Relaxed structures from a DFT study of interstitial H in amorphous In-Zn oxide (In:Zn = 2:1)

They can include metastable forms and reference structures, such as a clean host or a free molecule. Learned potentials proposed many of the starting structures, and made any amorphous part.

A periodic cell (HIn48O96Zn24, charge +1), relaxed in r2SCAN:
169
Lattice="12.9793 0 0 0 12.9793 0 0 0 12.9793" pbc="T T T"
In 7.409 1.631 0.134
O 10.591 5.135 0.062
Zn 10.362 3.232 0.415
In 12.57 10.958 0.428
O 0.391 1.72 0.513
In 4.318 7.644 0.479
O 4.774 5.633 0.61
O 2.244 6.983 0.568
In 10.35 8.569 0.552
O 10.928 12.415 0.607
Zn 7.684 6.754 0.737
Zn 7.139 9.907 0.744
O 12.106 7.227 0.826
O 8.995 10.346 0.762
O 5.39 1.272 0.871
O 8.551 3.066 1.05
In 2.745 4.887 0.982
O 6.332 8.176 1.028
O 4.028 9.691 1.09
Zn 1.909 0.523 1.273
O 8.062 0.256 1.676
In 5.525 12.261 1.699
Zn 0.791 7.238 1.882
O 9.313 7.312 1.934
O 11.392 9.863 1.934
O 0.754 11.952 1.903
H 8.821 0.819 1.978
In 0.394 3.196 1.969
In 2.303 10.442 1.992
O 11.323 3.711 2.155
In 10.847 5.835 2.189
O 3.43 12.363 2.156
In 9.885 11.572 2.325
O 2.204 2.023 2.53
O 1.093 5.194 2.506
O 7.243 5.744 2.499
O 3.917 4.074 2.64
O 6.485 10.625 2.627
Zn 8.161 4.008 2.671
In 4.329 2.054 2.759
In 5.245 5.604 2.81
O 3.974 7.301 2.898
In 5.128 9.067 2.893
O 1.179 8.867 2.982
O 5.591 0.482 3.506
O 9.675 1.156 3.483
Zn 12.881 12.773 3.48
O 12.776 1.805 3.594
O 12.041 6.982 3.574
In 12.102 9.141 3.723
O 9.522 5.168 3.918
In 8.341 7.064 3.881
O 11.371 11.687 3.914
In 7.59 0.932 3.95
In 10.932 2.672 4.023
O 3.531 10.182 3.951
O 8.578 11.792 3.995
O 7.276 3.008 4.069
Zn 3.266 12.337 4.091
Zn 2.633 8.173 4.243
O 6.492 8.23 4.293
In 0.447 5.678 4.477
In 7.479 10.149 4.541
O 9.209 8.906 4.596
In 1.51 2.083 4.798
O 3.682 2.132 4.832
O 1.372 12.885 4.795
O 5.449 5.088 4.866
O 11.935 4.252 5.067
In 10.073 12.587 5.306
O 1.674 4.221 5.381
Zn 7.309 4.347 5.433
In 3.751 4.146 5.623
O 1.421 7.21 5.607
O 12.052 9.327 5.745
O 7.677 6.28 5.846
O 3.951 8.219 5.812
O 10.754 1.529 5.946
O 8.075 0.58 6.04
In 10.319 5.126 5.995
In 5.611 6.939 5.951
O 3.603 12.321 6.006
In 4.084 10.277 6.102
O 6.274 10.688 6.178
Zn 4.274 1.194 6.407
In 10.119 9.141 6.476
O 10.194 7.016 6.844
Zn 0.498 8.616 6.775
In 1.504 12.154 6.774
O 0.836 2.201 6.949
O 8.737 3.978 6.878
O 9.895 11.221 6.897
Zn 2.808 7.093 7.019
O 1.905 10.08 7.007
O 4.106 5.678 7.07
Zn 6.84 12.498 7.065
Zn 0.618 4.231 7.181
Zn 12.131 1.369 7.293
In 9.133 1.975 7.263
O 3.624 2.878 7.341
Zn 8.123 7.092 7.585
O 12.619 12.502 7.641
O 5.396 0.614 7.813
O 11.761 4.713 7.833
O 6.084 7.603 7.889
O 8.491 9.095 7.967
In 6.44 9.688 8.209
O 4.404 10.408 8.252
O 0.045 7.676 8.443
O 2.305 12.978 8.614
O 10.843 1.874 8.694
In 2.115 2.127 8.691
O 6.241 3.873 8.665
O 1.842 4.786 8.682
In 11.145 6.636 8.682
In 4.115 4.4 8.79
Zn 8.045 4.468 8.833
In 9.203 11.171 8.834
O 7.138 11.6 8.797
O 8.06 1.331 8.91
O 2.938 7.762 8.893
In 2.489 9.797 9.08
In 4.25 12.355 9.148
O 8.77 6.327 9.315
In 6.101 1.935 9.39
Zn 1.371 6.51 9.392
O 10.561 8.573 9.455
In 11.598 3.542 9.724
In 12.586 12.274 9.653
In 4.898 7.529 9.825
O 0.622 10.408 9.78
O 3.826 2.434 9.967
O 0.51 2.449 10.086
O 9.318 3.706 10.147
O 10.5 12.328 10.094
O 6.447 8.839 10.24
In 8.542 8.4 10.302
In 9.504 1.463 10.4
O 4.564 5.605 10.433
In 12.34 8.907 10.378
O 11.491 5.519 10.491
O 5.475 0.213 10.619
O 3.346 11.057 10.658
O 8.517 10.505 10.763
Zn 6.956 11.899 10.976
O 0.642 7.364 11.105
In 9.288 5.456 11.398
O 3.863 8.434 11.544
O 6.283 2.67 11.573
Zn 1.925 11.838 11.7
O 0.036 12.435 11.662
O 8.349 0.276 11.752
O 10.921 2.233 11.787
In 4.402 1.564 11.95
In 1.524 2.591 11.904
In 5.576 4.611 11.944
O 11.361 9.857 12.047
O 9.213 7.552 12.068
Zn 4.519 10.253 12.055
In 9.761 11.517 12.054
O 7.383 5.543 12.229
Zn 1.921 8.378 12.162
O 2.582 0.617 12.321
In 12.527 5.871 12.288
Zn 11.942 0.839 12.614
O 3.41 3.389 12.574
O 6.044 11.261 12.738
O 0.84 4.366 12.902
O 1.492 10.152 12.898

A periodic cell (HIn48O96Zn24, charge +1), relaxed in HSE06:
169
Lattice="12.9793 0 0 0 12.9793 0 0 0 12.9793" pbc="T T T"
In 7.407 1.613 0.141
O 10.591 5.13 0.063
Zn 10.341 3.233 0.429
In 12.567 10.948 0.446
O 0.383 1.719 0.525
O 2.273 6.952 0.549
In 4.335 7.622 0.468
O 4.792 5.619 0.574
In 10.355 8.567 0.565
O 10.93 12.385 0.593
Zn 7.686 6.755 0.749
Zn 7.132 9.92 0.745
O 12.108 7.209 0.834
O 9 10.342 0.767
O 5.394 1.25 0.852
In 2.764 4.867 0.947
O 8.522 3.064 1.048
O 6.331 8.179 1.02
O 4.011 9.657 1.085
Zn 1.919 0.517 1.271
O 8.123 0.259 1.672
In 5.508 12.266 1.699
Zn 0.819 7.182 1.861
O 9.321 7.305 1.938
O 0.762 11.933 1.911
H 8.829 0.861 2.011
In 0.402 3.196 1.973
O 11.393 9.853 1.956
In 2.3 10.419 1.98
O 11.333 3.717 2.168
In 10.837 5.822 2.191
O 3.431 12.329 2.157
In 9.859 11.588 2.314
O 2.213 2.003 2.54
O 1.125 5.171 2.52
O 7.225 5.751 2.506
O 3.949 4.053 2.57
O 6.456 10.629 2.622
Zn 8.137 4.001 2.676
In 4.326 2.054 2.774
In 5.234 5.592 2.804
O 3.988 7.29 2.884
In 5.12 9.058 2.877
O 1.19 8.828 2.953
O 5.605 0.509 3.479
O 9.619 1.256 3.511
Zn 12.885 12.786 3.481
O 12.796 1.834 3.611
O 12.045 6.932 3.572
In 12.135 9.053 3.683
O 9.505 5.19 3.925
In 8.318 7.066 3.876
O 3.52 10.158 3.949
O 11.316 11.791 3.873
In 7.575 0.969 3.972
In 10.955 2.678 4.045
O 8.555 11.809 3.994
O 7.214 3.03 4.072
Zn 3.217 12.306 4.086
Zn 2.644 8.163 4.242
O 6.476 8.242 4.282
In 0.457 5.654 4.478
In 7.456 10.162 4.523
O 9.156 8.905 4.6
In 1.518 2.087 4.816
O 3.678 2.152 4.845
O 1.36 12.895 4.822
O 5.403 5.112 4.861
O 11.916 4.27 5.08
In 10.04 12.598 5.304
O 1.678 4.218 5.391
Zn 7.296 4.362 5.433
O 1.42 7.199 5.601
In 3.747 4.149 5.662
O 12.038 9.306 5.688
O 7.657 6.287 5.842
O 3.95 8.225 5.819
In 5.605 6.95 5.943
O 8.073 0.596 6.049
O 10.757 1.508 5.963
In 10.304 5.148 5.988
O 3.604 12.307 5.988
In 4.093 10.274 6.101
O 6.273 10.685 6.173
Zn 4.254 1.187 6.422
In 10.11 9.151 6.436
O 10.194 7.028 6.84
Zn 0.48 8.619 6.757
In 1.52 12.159 6.788
O 8.749 3.976 6.869
O 9.918 11.219 6.894
O 0.841 2.208 6.969
Zn 2.816 7.087 7.022
O 1.898 10.089 7.012
O 4.123 5.678 7.09
Zn 6.838 12.5 7.066
Zn 0.627 4.234 7.208
Zn 12.136 1.356 7.312
In 9.146 1.982 7.267
O 3.625 2.883 7.357
Zn 8.119 7.111 7.583
O 12.66 12.507 7.68
O 5.399 0.613 7.818
O 11.76 4.729 7.843
O 6.08 7.629 7.866
O 8.507 9.111 7.96
In 6.451 9.693 8.205
O 4.411 10.416 8.247
O 0.037 7.678 8.434
O 2.356 0.021 8.584
O 10.842 1.884 8.707
In 2.121 2.129 8.707
O 6.245 3.867 8.693
O 1.865 4.819 8.677
In 11.146 6.646 8.675
In 4.123 4.4 8.805
Zn 8.056 4.459 8.842
In 9.204 11.146 8.823
O 7.156 11.597 8.791
O 8.067 1.377 8.919
O 2.944 7.783 8.896
In 2.49 9.807 9.066
In 4.264 12.352 9.15
O 8.768 6.333 9.309
In 6.096 1.934 9.392
Zn 1.369 6.532 9.397
O 10.569 8.556 9.479
In 11.591 3.561 9.71
In 12.552 12.211 9.665
In 4.902 7.538 9.809
O 0.615 10.375 9.78
O 3.835 2.444 9.963
O 0.523 2.506 10.089
O 10.487 12.302 10.083
O 9.343 3.722 10.159
O 6.466 8.819 10.213
In 8.552 8.396 10.308
In 9.507 1.471 10.404
O 4.614 5.615 10.421
In 12.335 8.89 10.4
O 11.5 5.527 10.491
O 5.468 0.225 10.615
O 3.337 11.051 10.643
O 8.524 10.498 10.76
Zn 6.961 11.915 10.982
O 0.633 7.364 11.119
In 9.318 5.475 11.392
O 3.881 8.419 11.545
O 6.273 2.677 11.592
O 0.032 12.425 11.649
O 8.352 0.278 11.747
Zn 1.922 11.838 11.698
O 10.897 2.208 11.81
In 4.391 1.583 11.949
In 1.493 2.587 11.918
In 5.642 4.634 11.918
In 9.761 11.502 12.05
O 9.245 7.563 12.062
O 11.371 9.849 12.064
Zn 4.505 10.246 12.059
O 7.426 5.559 12.223
Zn 1.937 8.367 12.166
O 2.581 0.616 12.318
In 12.518 5.86 12.294
Zn 11.941 0.824 12.617
O 3.357 3.364 12.562
O 6.029 11.26 12.739
O 0.825 4.367 12.918
O 1.482 10.146 12.902

A periodic cell (HIn48O96Zn24, charge +1), relaxed in r2SCAN:
169
Lattice="12.9793 0 0 0 12.9793 0 0 0 12.9793" pbc="T T T"
O 10.584 5.152 0.089
In 7.371 1.64 0.215
Zn 10.353 3.234 0.406
In 4.383 7.604 0.415
O 0.385 1.706 0.54
O 2.312 6.925 0.48
In 12.538 10.993 0.544
O 4.824 5.592 0.603
O 10.904 12.502 0.599
Zn 7.725 6.793 0.734
In 10.338 8.671 0.725
Zn 7.165 9.949 0.774
O 9.012 10.486 0.844
O 5.279 1.381 0.92
O 8.539 3.108 1.022
In 2.774 4.862 0.962
O 12.12 7.212 0.971
O 6.362 8.196 1.004
O 3.992 9.61 1.068
Zn 1.958 0.521 1.267
In 5.579 12.316 1.69
O 7.599 0.217 1.755
Zn 0.93 7.159 1.812
O 0.781 11.957 1.946
In 0.391 3.204 1.977
O 9.334 7.322 2.01
In 2.322 10.429 2.023
O 11.512 9.869 2.129
O 3.447 12.316 2.098
O 11.306 3.685 2.155
In 10.814 5.789 2.211
In 9.462 12.274 2.161
O 2.179 2.02 2.548
O 1.087 5.217 2.536
O 7.252 5.76 2.484
O 6.443 10.6 2.637
Zn 8.133 3.996 2.658
O 3.874 4.112 2.665
In 4.292 2.096 2.781
In 5.259 5.592 2.818
O 3.975 7.263 2.893
In 5.107 9.04 2.865
O 1.252 8.724 2.974
H 11.337 11.073 3.28
O 9.581 1.169 3.466
Zn 12.967 12.883 3.451
O 5.403 0.44 3.618
O 12.761 1.861 3.628
In 12.222 8.797 3.728
O 11.246 11.978 3.678
O 11.841 6.78 3.808
In 7.454 0.971 3.909
O 9.462 5.056 3.945
In 8.316 7.051 3.91
In 10.882 2.676 4.026
O 7.131 3.03 4.013
O 3.538 10.178 3.951
O 8.479 11.842 4.021
Zn 3.486 12.376 4.068
Zn 2.675 8.101 4.262
O 6.455 8.205 4.293
In 0.442 5.613 4.519
In 7.442 10.141 4.514
O 9.149 8.899 4.622
O 1.377 12.926 4.814
In 1.496 2.104 4.852
O 3.66 2.177 4.867
O 5.45 5.108 4.886
O 11.918 4.187 5.127
In 9.927 12.628 5.31
O 1.679 4.225 5.446
Zn 7.323 4.35 5.412
O 1.374 7.21 5.621
In 3.762 4.164 5.664
O 12.063 9.388 5.679
O 3.926 8.209 5.839
O 10.713 1.507 5.938
O 7.688 6.289 5.868
O 7.998 0.655 6.034
In 10.329 5.154 6.004
In 5.611 6.951 5.967
O 3.605 12.322 6.014
In 4.065 10.271 6.112
O 6.257 10.686 6.178
Zn 4.258 1.205 6.424
In 10.123 9.165 6.435
Zn 0.468 8.651 6.791
In 1.508 12.165 6.763
O 8.724 3.996 6.88
O 10.208 7.047 6.861
O 9.913 11.246 6.872
O 0.807 2.216 6.994
Zn 2.77 7.082 7.037
O 1.889 10.089 7.023
O 4.104 5.694 7.106
Zn 6.805 12.508 7.055
Zn 0.607 4.239 7.249
Zn 12.098 1.364 7.292
In 9.105 1.998 7.286
O 3.609 2.891 7.377
Zn 8.141 7.131 7.601
O 12.624 12.51 7.647
O 5.373 0.621 7.836
O 11.75 4.749 7.872
O 6.1 7.625 7.89
O 8.522 9.131 7.965
In 6.455 9.707 8.213
O 4.401 10.405 8.27
O 0.024 7.723 8.469
O 2.3 12.966 8.624
O 10.816 1.89 8.695
In 2.109 2.106 8.715
O 6.229 3.899 8.729
O 1.83 4.831 8.724
In 11.136 6.678 8.717
In 4.087 4.413 8.831
In 9.206 11.16 8.825
O 7.152 11.621 8.783
O 8.042 1.35 8.938
Zn 8.036 4.497 8.852
O 2.92 7.773 8.901
In 2.475 9.809 9.093
In 4.247 12.35 9.178
O 8.781 6.364 9.341
In 6.08 1.944 9.41
Zn 1.344 6.552 9.428
O 10.546 8.596 9.547
In 11.575 3.559 9.742
In 12.594 12.29 9.658
In 4.896 7.544 9.801
O 0.61 10.415 9.814
O 3.825 2.435 9.98
O 0.492 2.45 10.09
O 10.498 12.322 10.085
O 9.313 3.735 10.159
O 6.457 8.84 10.24
In 9.479 1.482 10.426
In 8.534 8.415 10.388
O 11.486 5.548 10.53
O 4.565 5.631 10.458
In 12.32 8.947 10.462
O 5.473 0.219 10.645
O 3.322 11.059 10.679
O 8.503 10.53 10.779
Zn 6.963 11.924 11.021
O 0.617 7.399 11.159
In 9.32 5.497 11.406
O 3.869 8.444 11.519
O 6.282 2.665 11.603
Zn 1.892 11.82 11.733
O 0.002 12.424 11.681
O 8.37 0.3 11.825
O 10.936 2.276 11.764
In 1.478 2.595 11.918
In 5.647 4.627 11.913
In 4.375 1.585 11.968
In 9.794 11.509 12.043
Zn 4.51 10.258 12.072
O 7.411 5.615 12.193
O 9.235 7.617 12.181
Zn 1.948 8.414 12.174
O 11.353 9.873 12.166
O 2.554 0.618 12.302
In 12.509 5.908 12.343
Zn 11.951 0.871 12.577
O 3.347 3.389 12.55
O 6.031 11.251 12.734
O 0.797 4.37 12.945
O 1.452 10.155 12.943

A periodic cell (HIn48O96Zn24, charge +1), relaxed in HSE06:
169
Lattice="12.9793 0 0 0 12.9793 0 0 0 12.9793" pbc="T T T"
O 10.579 5.16 0.091
In 7.364 1.659 0.206
Zn 10.339 3.248 0.415
In 4.383 7.591 0.41
O 0.365 1.717 0.542
O 2.321 6.914 0.493
O 4.827 5.589 0.567
In 12.542 10.992 0.563
O 10.895 12.48 0.6
Zn 7.729 6.8 0.741
In 10.346 8.671 0.729
Zn 7.166 9.95 0.769
O 9.017 10.486 0.846
O 5.279 1.379 0.899
In 2.781 4.855 0.937
O 8.524 3.107 1.03
O 12.123 7.204 0.961
O 6.355 8.199 0.994
O 3.981 9.585 1.063
Zn 1.956 0.515 1.266
In 5.61 12.331 1.639
O 7.611 0.235 1.744
Zn 0.927 7.128 1.824
In 0.391 3.209 1.979
O 9.337 7.331 2.009
In 2.34 10.433 2.028
O 0.793 11.951 1.969
O 11.531 9.852 2.133
O 3.487 12.297 2.076
O 11.302 3.702 2.172
In 10.813 5.801 2.216
In 9.456 12.276 2.159
O 2.176 2.004 2.534
O 7.234 5.771 2.489
O 3.906 4.086 2.598
O 1.112 5.192 2.553
O 6.428 10.611 2.626
Zn 8.135 4.018 2.664
In 4.258 2.079 2.768
In 5.25 5.577 2.808
In 5.12 9.028 2.841
O 3.996 7.253 2.887
O 1.279 8.724 2.971
H 11.326 11.066 3.269
O 9.597 1.168 3.468
Zn 12.958 12.881 3.474
O 5.435 0.462 3.586
O 12.78 1.886 3.612
In 12.263 8.795 3.72
O 11.222 11.968 3.659
O 11.9 6.784 3.763
In 7.481 0.987 3.902
O 9.456 5.135 3.949
In 8.3 7.06 3.908
O 3.59 10.174 3.94
In 10.908 2.653 4.031
O 7.181 3.033 4.034
O 8.469 11.848 4.015
Zn 3.738 12.302 4.028
Zn 2.688 8.07 4.255
O 6.448 8.214 4.283
In 0.438 5.587 4.521
In 7.42 10.152 4.502
O 9.104 8.903 4.636
In 1.476 2.096 4.895
O 3.637 2.176 4.862
O 5.417 5.102 4.873
O 1.189 0.009 4.962
O 11.879 4.198 5.118
In 9.919 12.613 5.307
Zn 7.309 4.359 5.424
O 1.672 4.213 5.451
O 1.376 7.185 5.621
In 3.751 4.149 5.676
O 12.05 9.352 5.665
O 3.919 8.206 5.837
O 10.719 1.474 5.944
O 7.659 6.291 5.87
O 3.578 12.301 5.949
O 8.01 0.652 6.03
In 10.309 5.161 6.003
In 5.599 6.949 5.951
In 4.052 10.258 6.123
O 6.245 10.686 6.166
Zn 4.202 1.184 6.439
In 10.111 9.161 6.415
Zn 0.46 8.63 6.788
In 1.498 12.146 6.792
O 8.736 3.986 6.878
O 10.2 7.047 6.859
O 9.927 11.236 6.871
O 0.789 2.253 7.048
Zn 2.779 7.061 7.043
O 1.885 10.086 7.04
Zn 6.801 12.512 7.046
O 4.12 5.681 7.099
Zn 12.101 1.341 7.314
In 9.115 1.992 7.279
Zn 0.619 4.255 7.291
O 3.597 2.889 7.38
Zn 8.125 7.141 7.603
O 12.645 12.511 7.727
O 5.367 0.614 7.826
O 11.745 4.765 7.882
O 6.082 7.651 7.863
O 8.529 9.14 7.962
In 6.46 9.712 8.202
O 4.404 10.415 8.265
O 0.013 7.717 8.475
O 2.362 0.01 8.576
O 10.802 1.901 8.705
In 2.107 2.105 8.731
O 6.228 3.887 8.73
O 1.864 4.881 8.716
In 11.13 6.681 8.712
In 4.094 4.412 8.826
In 9.201 11.144 8.818
O 7.164 11.617 8.769
O 8.041 1.39 8.937
Zn 8.042 4.481 8.858
O 2.928 7.794 8.901
In 2.476 9.816 9.096
In 4.263 12.346 9.179
O 8.771 6.369 9.34
In 6.068 1.942 9.396
Zn 1.348 6.58 9.448
O 10.549 8.577 9.567
In 11.562 3.571 9.732
In 12.547 12.223 9.699
In 4.898 7.554 9.788
O 0.606 10.383 9.835
O 3.829 2.447 9.968
O 0.502 2.518 10.099
O 10.473 12.299 10.089
O 9.324 3.75 10.174
O 6.469 8.825 10.21
In 9.47 1.497 10.426
O 4.616 5.638 10.428
In 8.537 8.416 10.39
O 11.488 5.553 10.531
In 12.311 8.926 10.483
O 5.465 0.237 10.637
O 3.318 11.059 10.668
O 8.504 10.528 10.776
Zn 6.97 11.947 11.022
O 0.611 7.403 11.18
In 9.337 5.517 11.402
O 3.876 8.43 11.521
O 6.264 2.684 11.608
Zn 1.894 11.825 11.739
O 12.976 12.419 11.69
O 8.365 0.316 11.821
O 10.911 2.26 11.777
In 1.445 2.6 11.934
In 5.69 4.656 11.889
In 4.359 1.613 11.957
In 9.787 11.496 12.046
Zn 4.496 10.248 12.077
O 7.443 5.62 12.196
O 9.246 7.633 12.175
Zn 1.95 8.413 12.201
O 11.362 9.878 12.179
O 2.55 0.625 12.3
In 12.498 5.9 12.347
O 3.3 3.378 12.537
Zn 11.935 0.863 12.59
O 6.03 11.247 12.72
O 0.785 4.38 12.96
O 1.453 10.167 12.961

A periodic cell (HIn48O96Zn24, charge +1), relaxed in r2SCAN:
169
Lattice="12.9793 0 0 0 12.9793 0 0 0 12.9793" pbc="T T T"
O 10.446 5.103 0.113
In 7.399 1.415 0.181
Zn 10.427 3.167 0.409
In 12.564 10.969 0.444
O 0.372 1.738 0.485
In 4.258 7.629 0.542
O 10.939 12.448 0.543
Zn 7.72 7.056 0.625
In 10.343 8.61 0.583
O 4.743 5.623 0.659
O 2.173 6.994 0.669
O 12.035 7.197 0.802
Zn 7.126 9.997 0.805
O 8.999 10.386 0.769
O 5.322 1.317 0.894
O 8.613 2.819 1.05
O 6.282 8.236 1.019
In 2.695 4.889 1.076
O 3.992 9.67 1.127
Zn 7.895 4.492 1.199
Zn 1.91 0.537 1.262
O 7.755 0.005 1.706
In 5.642 12.335 1.813
Zn 0.679 7.321 1.949
O 9.281 7.349 1.94
O 11.457 9.846 1.878
O 0.776 11.992 1.895
In 0.33 3.158 1.99
In 2.308 10.484 2.011
O 11.254 3.695 2.18
O 3.498 12.417 2.228
In 10.831 5.862 2.265
In 9.749 11.885 2.25
O 2.161 2.044 2.499
O 1.051 5.106 2.526
O 7.269 5.663 2.514
In 4.256 2.031 2.742
O 3.902 4.09 2.748
O 6.445 10.588 2.707
In 5.266 5.603 2.856
O 3.97 7.268 2.934
In 5.088 9.059 2.936
O 1.175 8.958 3.026
O 9.874 0.859 3.377
H 8.252 3.474 3.402
O 12.186 7.049 3.492
Zn 12.853 12.753 3.484
O 5.69 0.7 3.586
O 12.736 1.773 3.602
In 7.76 0.844 3.78
In 12.077 9.31 3.754
In 8.362 7.064 3.912
O 11.427 11.545 3.916
In 10.836 2.599 4.002
O 3.515 10.179 3.985
O 8.597 11.717 4.045
O 9.691 5.455 4.076
Zn 3.201 12.335 4.129
O 8.178 2.991 4.237
O 6.486 8.148 4.269
Zn 2.588 8.184 4.264
In 0.437 5.644 4.484
In 7.483 10.091 4.559
O 9.201 8.878 4.685
In 1.442 2.086 4.828
O 3.601 2.069 4.825
O 1.339 12.877 4.816
O 5.602 4.909 4.873
O 11.947 4.169 5.051
In 10.135 12.48 5.307
O 1.691 4.216 5.404
Zn 7.463 4.402 5.448
In 3.783 4.085 5.564
O 1.425 7.173 5.627
O 3.964 8.182 5.803
O 12.027 9.255 5.795
O 10.734 1.476 5.912
O 7.671 6.31 5.913
O 8.064 0.578 5.971
In 5.624 6.889 5.966
O 3.588 12.294 6.027
In 10.411 5.116 6.054
In 4.077 10.245 6.11
O 6.265 10.645 6.179
Zn 4.271 1.168 6.392
In 10.112 9.085 6.551
Zn 0.517 8.589 6.772
In 1.498 12.131 6.786
O 8.797 3.984 6.938
O 9.906 11.183 6.93
O 0.836 2.194 6.978
O 4.129 5.634 6.994
O 10.183 6.968 6.985
Zn 2.826 7.054 7.02
O 1.906 10.057 7.006
Zn 6.82 12.495 6.993
In 9.108 1.944 7.216
Zn 0.716 4.23 7.222
Zn 12.114 1.383 7.274
O 3.62 2.857 7.331
O 12.607 12.508 7.617
Zn 8.119 7.053 7.662
O 5.386 0.595 7.805
O 11.854 4.697 7.866
O 6.063 7.591 7.914
O 8.505 9.075 8.052
In 6.435 9.666 8.21
O 4.393 10.376 8.252
O 0.113 7.683 8.475
O 6.238 3.799 8.617
O 2.302 12.938 8.636
O 10.824 1.881 8.668
In 2.143 2.082 8.701
O 1.92 4.815 8.705
In 11.28 6.6 8.719
In 4.149 4.381 8.756
Zn 8.019 4.431 8.837
In 9.143 11.262 8.825
O 7.082 11.599 8.763
O 8.069 1.272 8.884
O 2.972 7.742 8.894
In 2.486 9.771 9.082
In 4.266 12.314 9.14
In 6.114 1.889 9.4
O 8.572 6.301 9.45
Zn 1.434 6.515 9.447
O 10.582 8.404 9.584
In 12.584 12.256 9.625
In 11.61 3.494 9.748
O 0.614 10.391 9.755
In 4.904 7.531 9.859
O 3.829 2.431 9.991
O 0.544 2.458 10.086
O 10.504 12.337 10.077
O 9.278 3.686 10.164
In 8.527 8.412 10.296
O 6.42 8.87 10.271
In 9.486 1.465 10.391
O 4.652 5.576 10.41
In 12.36 8.903 10.416
O 11.45 5.464 10.536
O 5.474 0.185 10.62
O 8.515 10.508 10.732
O 3.349 11.024 10.662
Zn 6.923 11.832 11.006
O 0.64 7.332 11.137
In 9.259 5.456 11.372
O 6.298 2.629 11.607
O 3.831 8.387 11.588
O 0.05 12.418 11.627
O 8.363 0.222 11.719
O 10.957 2.247 11.729
Zn 1.932 11.829 11.688
In 1.547 2.617 11.908
In 4.406 1.529 11.957
In 5.448 4.525 11.99
O 11.35 9.86 12.038
In 9.778 11.489 12.026
O 9.073 7.561 12.13
Zn 4.507 10.217 12.086
Zn 1.888 8.365 12.224
O 2.569 0.624 12.322
In 12.492 5.841 12.316
Zn 11.975 0.833 12.537
O 7.392 5.354 12.492
O 3.437 3.422 12.606
O 6.004 11.256 12.744
O 0.833 4.369 12.896
O 1.483 10.162 12.902
